Relaxed structures from a DFT study of Mg on Hf's site in HfO2 (Pca21)

They can include metastable forms and reference structures, such as a clean host or a free molecule. Learned potentials proposed many of the starting structures, and made any amorphous part.

A periodic cell (Hf47MgO96, charge -2), relaxed in HSE06:
144
Lattice="-5.245 -10.0681 5.0615 -5.245 5.0341 -10.1229 5.245 -5.0341 -10.1229" pbc="T T T"
Hf -0.168 -1.173 -17.712
O -1.413 -4.843 -16.447
O -1.406 0.189 -16.447
O -0.702 -2.166 -15.895
Hf -2.441 -6.218 -15.173
Hf 0.176 -3.856 -15.18
Hf -2.443 -1.175 -15.175
O -3.835 -5.217 -13.925
O -1.212 -4.838 -13.916
O -3.81 -0.178 -13.912
O -1.199 0.19 -13.918
O -4.532 -7.902 -13.37
O -4.527 -2.859 -13.379
O 0.698 -2.861 -13.359
O -1.911 -2.168 -13.368
O -1.932 -7.176 -13.342
Hf -2.75 -8.931 -12.66
Hf -5.413 -6.213 -12.656
Hf -2.787 -3.86 -12.654
Hf -0.173 -6.21 -12.64
Hf 2.448 -3.854 -12.639
Hf -0.161 -1.157 -12.638
Hf -2.781 1.189 -12.636
O -4.026 -10.257 -11.391
O -1.414 -9.857 -11.356
O -4.027 -5.22 -11.4
O 1.21 -5.214 -11.38
O -1.41 -4.838 -11.38
O 3.829 -4.847 -11.38
O -4.023 -0.189 -11.381
O -1.418 0.177 -11.388
O -3.328 -2.857 -10.852
O -3.325 -7.893 -10.833
O -5.947 -7.206 -10.848
O -0.696 -7.201 -10.831
O 1.917 -2.865 -10.819
O -5.952 -2.165 -10.845
O -0.701 -2.175 -10.837
O -3.336 2.179 -10.842
Hf 0.168 -8.948 -10.171
Hf -2.419 -11.239 -10.127
Hf -5.058 -8.891 -10.125
Hf -2.446 -6.22 -10.121
Hf 2.786 -6.217 -10.117
Hf -5.079 -3.857 -10.135
Hf 0.165 -3.859 -10.109
Hf -2.448 -1.169 -10.115
Hf -5.068 1.176 -10.116
O -3.836 -10.255 -8.851
O -3.839 -5.216 -8.875
O 1.408 -5.226 -8.852
O -1.211 -4.853 -8.852
O -6.461 -4.841 -8.871
O 4.023 -4.844 -8.852
O -3.833 -0.184 -8.854
O -6.471 0.186 -8.86
O -1.206 0.165 -8.857
O -1.211 -9.873 -8.841
O -4.532 -7.892 -8.322
O 0.704 -7.907 -8.312
O -7.158 -7.208 -8.334
O -1.923 -7.2 -8.301
O 3.32 -7.203 -8.303
O -4.545 -2.857 -8.329
O 0.701 -2.874 -8.296
O -7.175 -2.167 -8.298
O -1.912 -2.185 -8.315
O -4.565 2.158 -8.296
O -1.944 -12.215 -8.248
Hf -0.176 -11.248 -7.587
Hf -2.795 -8.896 -7.585
Hf 2.441 -8.898 -7.596
Hf -5.419 -6.204 -7.604
Hf -0.168 -6.226 -7.588
Hf -8.036 -3.864 -7.58
Hf -2.804 -3.861 -7.585
Hf 2.453 -3.862 -7.587
Hf -5.423 -1.182 -7.58
Hf -0.169 -1.174 -7.583
Hf -2.779 1.2 -7.589
O -4.037 -5.229 -6.352
O 1.214 -10.258 -6.329
O -4.029 -10.242 -6.309
O -1.404 -9.876 -6.321
O -9.282 -5.213 -6.32
O 1.218 -5.225 -6.322
O -6.643 -4.86 -6.347
O -1.409 -4.84 -6.322
O -4.045 -0.189 -6.317
O -1.415 0.179 -6.325
O -0.698 -12.235 -5.76
O -3.311 -7.888 -5.786
O 1.927 -7.898 -5.779
O -5.953 -7.22 -5.822
O -0.686 -7.204 -5.781
O -8.566 -2.866 -5.764
O 1.923 -2.861 -5.782
O -3.335 -2.844 -5.81
O -5.949 -2.176 -5.768
O -0.702 -2.173 -5.772
O -3.336 2.176 -5.778
Hf -2.451 -11.235 -5.054
Hf 0.171 -8.895 -5.06
Hf 0.177 -3.858 -5.054
Hf -2.461 -1.182 -5.054
Hf 0.176 -13.931 -5.048
Hf -5.056 -8.838 -4.993
Hf -7.652 -6.21 -5.007
Hf -2.455 -6.193 -5.046
Hf -5.083 -3.9 -5.018
O -3.745 -5.116 -3.875
O -3.83 -10.285 -3.782
O -1.211 -9.88 -3.8
O -9.108 -5.244 -3.789
O -1.164 -4.855 -3.792
O -6.519 -4.784 -3.822
O -3.834 -0.179 -3.791
O -1.218 0.194 -3.784
O -4.504 -7.902 -3.26
O -7.173 -7.243 -3.284
O -1.913 -2.173 -3.251
O -1.916 -12.244 -3.245
O -1.895 -7.195 -3.244
O 0.709 -2.859 -3.245
O -4.542 -2.837 -3.243
Hf -2.831 -8.857 -2.528
Hf -0.154 -6.205 -2.525
Hf -2.804 -3.883 -2.527
Hf -0.169 -1.172 -2.52
Mg -5.448 -6.289 -2.411
O -4.033 -10.261 -1.261
O -1.4 -9.88 -1.273
O -3.99 -5.232 -1.282
O -1.382 -4.831 -1.269
O -3.312 -7.921 -0.683
O -3.337 -2.855 -0.715
O -0.707 -2.165 -0.706
O -5.971 -7.223 -0.589
Hf -2.452 -11.229 -0.01
Hf -5.082 -8.881 0.016
Hf -2.472 -6.191 -0.026
O -3.83 -10.268 1.276
O -3.849 -5.235 1.262
O -4.55 -7.916 1.852

A periodic cell (Hf47MgO96, charge -2), relaxed in DD-r2SCAN (21.2% exact exchange):
144
Lattice="-5.2256 -10.0338 5.043 -5.2256 5.0169 -10.086 5.2256 -5.0169 -10.086" pbc="T T T"
Hf -0.169 -1.168 -17.648
O -1.402 -4.822 -16.388
O -1.396 0.193 -16.388
O -0.696 -2.152 -15.826
Hf -2.436 -6.195 -15.119
Hf 0.173 -3.846 -15.126
Hf -2.438 -1.169 -15.12
O -3.831 -5.206 -13.875
O -1.218 -4.817 -13.867
O -3.807 -0.184 -13.862
O -1.206 0.195 -13.868
O -4.525 -7.883 -13.31
O -1.934 -7.144 -13.282
O -4.519 -2.858 -13.319
O 0.687 -2.86 -13.299
O -1.913 -2.154 -13.308
Hf -2.743 -8.902 -12.615
Hf -5.395 -6.19 -12.611
Hf -0.174 -6.187 -12.596
Hf -2.779 -3.85 -12.609
Hf 2.438 -3.843 -12.595
Hf -0.162 -1.152 -12.593
Hf -2.772 1.182 -12.59
O -4.007 -10.228 -11.351
O -4.007 -5.209 -11.359
O -1.404 -9.821 -11.32
O 1.211 -5.203 -11.34
O -1.399 -4.816 -11.34
O 3.821 -4.825 -11.34
O -4.003 -0.195 -11.341
O -1.407 0.182 -11.346
O -3.309 -7.875 -10.782
O -5.922 -7.174 -10.797
O -0.69 -7.17 -10.781
O -3.312 -2.856 -10.801
O 1.914 -2.863 -10.768
O -5.925 -2.151 -10.794
O -0.695 -2.16 -10.786
O -3.32 2.163 -10.791
Hf -2.413 -11.199 -10.093
Hf -5.044 -8.864 -10.089
Hf 0.165 -8.92 -10.136
Hf -2.44 -6.197 -10.085
Hf 2.772 -6.194 -10.081
Hf -5.063 -3.847 -10.099
Hf 0.161 -3.849 -10.073
Hf -2.442 -1.164 -10.079
Hf -5.052 1.169 -10.08
O -3.831 -10.227 -8.821
O -1.217 -9.834 -8.812
O -3.834 -5.205 -8.844
O 1.392 -5.215 -8.821
O -6.447 -4.819 -8.841
O -1.217 -4.832 -8.821
O 3.998 -4.822 -8.821
O -3.828 -0.189 -8.823
O -6.457 0.19 -8.829
O -1.213 0.171 -8.825
O -4.524 -7.873 -8.281
O 0.692 -7.888 -8.27
O -7.14 -7.177 -8.294
O -1.924 -7.169 -8.26
O 3.299 -7.172 -8.261
O -4.536 -2.856 -8.287
O 0.69 -2.872 -8.255
O -7.156 -2.153 -8.257
O -1.914 -2.171 -8.274
O -4.556 2.143 -8.254
O -1.945 -12.167 -8.208
Hf -0.177 -11.209 -7.561
Hf -2.787 -8.869 -7.559
Hf 2.431 -8.871 -7.57
Hf -5.4 -6.182 -7.578
Hf -0.17 -6.204 -7.561
Hf -8.008 -3.854 -7.553
Hf -2.795 -3.851 -7.558
Hf 2.441 -3.851 -7.561
Hf -5.404 -1.176 -7.553
Hf -0.17 -1.169 -7.556
Hf -2.769 1.195 -7.562
O -4.009 -10.214 -6.289
O 1.215 -10.23 -6.307
O -1.394 -9.838 -6.301
O -9.24 -5.203 -6.298
O -4.016 -5.218 -6.33
O 1.218 -5.214 -6.301
O -6.613 -4.837 -6.326
O -1.399 -4.819 -6.3
O -4.023 -0.194 -6.296
O -1.404 0.184 -6.302
O -3.296 -7.87 -5.754
O -5.928 -7.189 -5.792
O 1.919 -2.859 -5.75
O -3.319 -2.843 -5.777
O -0.692 -12.186 -5.728
O 1.923 -7.879 -5.746
O -0.681 -7.173 -5.748
O -8.53 -2.865 -5.732
O -5.923 -2.161 -5.736
O -0.696 -2.158 -5.74
O -3.319 2.16 -5.745
Hf 0.172 -13.887 -5.032
Hf -2.446 -11.195 -5.038
Hf 0.166 -8.868 -5.042
Hf -5.042 -8.812 -4.977
Hf -7.627 -6.187 -4.989
Hf -2.451 -6.171 -5.028
Hf -5.067 -3.889 -5.002
Hf 0.173 -3.848 -5.036
Hf -2.455 -1.177 -5.036
O -3.745 -5.11 -3.857
O -3.827 -10.256 -3.771
O -1.218 -9.84 -3.788
O -9.085 -5.232 -3.777
O -6.505 -4.761 -3.811
O -1.172 -4.834 -3.779
O -3.831 -0.185 -3.778
O -1.224 0.199 -3.772
O -7.153 -7.207 -3.258
O -1.918 -12.195 -3.222
O -4.498 -7.882 -3.237
O -1.897 -7.164 -3.22
O 0.698 -2.857 -3.222
O -4.533 -2.835 -3.22
O -1.915 -2.16 -3.228
Hf -2.823 -8.83 -2.52
Hf -0.156 -6.182 -2.517
Hf -2.797 -3.875 -2.519
Hf -0.17 -1.167 -2.512
Mg -5.426 -6.263 -2.405
O -4.013 -10.233 -1.258
O -1.39 -9.842 -1.27
O -3.972 -5.222 -1.278
O -1.372 -4.81 -1.265
O -3.295 -7.903 -0.669
O -3.32 -2.855 -0.701
O -0.7 -2.151 -0.692
O -5.942 -7.189 -0.575
Hf -2.447 -11.189 -0.011
Hf -5.066 -8.853 0.014
Hf -2.466 -6.17 -0.026
O -3.827 -10.239 1.269
O -3.845 -5.224 1.256
O -4.542 -7.897 1.857

A periodic cell (Hf47MgO96, charge -2), relaxed in r2SCAN:
144
Lattice="-5.2462 -10.0603 5.0588 -5.2462 5.0301 -10.1176 5.2462 -5.0301 -10.1176" pbc="T T T"
Hf -0.17 -1.171 -17.705
O -1.412 -4.833 -16.437
O -1.406 0.195 -16.437
O -0.697 -2.159 -15.875
Hf -2.444 -6.212 -15.169
Hf 0.174 -3.856 -15.176
Hf -2.447 -1.173 -15.17
O -3.842 -5.221 -13.917
O -1.218 -4.828 -13.908
O -3.817 -0.186 -13.903
O -1.205 0.197 -13.91
O -4.544 -7.903 -13.351
O -4.539 -2.865 -13.36
O -1.942 -7.165 -13.324
O 0.689 -2.866 -13.341
O -1.922 -2.161 -13.35
Hf -2.755 -8.926 -12.657
Hf -5.417 -6.206 -12.653
Hf -2.79 -3.86 -12.65
Hf -0.175 -6.204 -12.637
Hf 2.447 -3.853 -12.636
Hf -0.163 -1.155 -12.634
Hf -2.783 1.185 -12.632
O -4.026 -10.256 -11.385
O -1.413 -9.846 -11.355
O -4.027 -5.225 -11.393
O 1.211 -5.219 -11.374
O -1.409 -4.827 -11.373
O 3.831 -4.836 -11.373
O -4.024 -0.197 -11.375
O -1.417 0.184 -11.38
O -3.32 -7.895 -10.815
O -5.943 -7.194 -10.831
O -0.691 -7.19 -10.814
O -3.324 -2.863 -10.834
O 1.923 -2.87 -10.801
O -5.948 -2.158 -10.827
O -0.696 -2.167 -10.819
O -3.331 2.17 -10.825
Hf 0.166 -8.943 -10.169
Hf -2.423 -11.229 -10.126
Hf -5.063 -8.887 -10.123
Hf -2.449 -6.213 -10.119
Hf 2.784 -6.21 -10.115
Hf -5.082 -3.857 -10.134
Hf 0.162 -3.859 -10.107
Hf -2.451 -1.167 -10.113
Hf -5.072 1.172 -10.113
O -3.845 -5.221 -8.869
O -6.468 -4.83 -8.866
O -6.478 0.192 -8.855
O -1.213 0.172 -8.851
O -3.842 -10.256 -8.847
O -1.218 -9.859 -8.838
O 1.403 -5.231 -8.847
O -1.217 -4.843 -8.846
O 4.019 -4.833 -8.846
O -3.839 -0.191 -8.848
O -4.543 -7.893 -8.306
O 0.694 -7.908 -8.295
O -7.17 -7.196 -8.319
O -1.933 -7.189 -8.285
O 3.311 -7.192 -8.287
O -4.556 -2.862 -8.313
O 0.691 -2.879 -8.28
O -7.186 -2.16 -8.282
O -1.923 -2.177 -8.299
O -4.575 2.15 -8.28
O -1.954 -12.201 -8.234
Hf -0.179 -11.238 -7.587
Hf -2.798 -8.892 -7.586
Hf 2.44 -8.894 -7.595
Hf -5.422 -6.198 -7.604
Hf -0.17 -6.22 -7.586
Hf -8.04 -3.864 -7.579
Hf -2.807 -3.861 -7.584
Hf 2.451 -3.861 -7.586
Hf -5.426 -1.179 -7.579
Hf -0.171 -1.172 -7.582
Hf -2.78 1.198 -7.588
O 1.215 -10.258 -6.325
O -4.03 -10.242 -6.306
O -1.403 -9.862 -6.319
O -9.282 -5.218 -6.316
O -4.037 -5.233 -6.347
O 1.219 -5.229 -6.318
O -6.644 -4.848 -6.343
O -1.409 -4.83 -6.317
O -4.044 -0.196 -6.314
O -1.414 0.186 -6.32
O -3.307 -7.89 -5.773
O 1.932 -7.899 -5.764
O -5.949 -7.208 -5.809
O -0.682 -7.192 -5.765
O -3.33 -2.85 -5.795
O 1.929 -2.866 -5.768
O -5.945 -2.168 -5.753
O -0.697 -2.165 -5.757
O -3.331 2.167 -5.763
O -0.693 -12.219 -5.746
O -8.562 -2.872 -5.75
Hf -2.455 -11.225 -5.056
Hf 0.168 -8.891 -5.061
Hf 0.174 -3.857 -5.055
Hf -2.464 -1.18 -5.055
Hf 0.173 -13.923 -5.049
Hf -5.061 -8.834 -4.995
Hf -7.657 -6.204 -5.009
Hf -2.46 -6.187 -5.046
Hf -5.087 -3.901 -5.019
O -3.757 -5.126 -3.866
O -3.837 -10.286 -3.781
O -1.219 -9.864 -3.798
O -9.115 -5.247 -3.788
O -6.524 -4.775 -3.819
O -1.172 -4.844 -3.789
O -3.841 -0.187 -3.788
O -1.224 0.201 -3.781
O -7.182 -7.227 -3.27
O -1.927 -12.229 -3.232
O -4.517 -7.902 -3.25
O -1.907 -7.183 -3.23
O 0.699 -2.864 -3.232
O -4.553 -2.843 -3.229
O -1.924 -2.166 -3.237
Hf -2.836 -8.852 -2.531
Hf -0.157 -6.199 -2.527
Hf -2.807 -3.884 -2.529
Hf -0.172 -1.17 -2.522
Mg -5.45 -6.274 -2.419
O -4.033 -10.261 -1.26
O -1.4 -9.866 -1.272
O -3.993 -5.236 -1.282
O -1.382 -4.821 -1.267
O -3.308 -7.921 -0.673
O -3.332 -2.861 -0.702
O -0.701 -2.158 -0.694
O -5.966 -7.21 -0.578
Hf -2.455 -11.218 -0.014
Hf -5.086 -8.877 0.013
Hf -2.475 -6.186 -0.029
O -3.837 -10.268 1.275
O -3.856 -5.239 1.262
O -4.561 -7.917 1.863
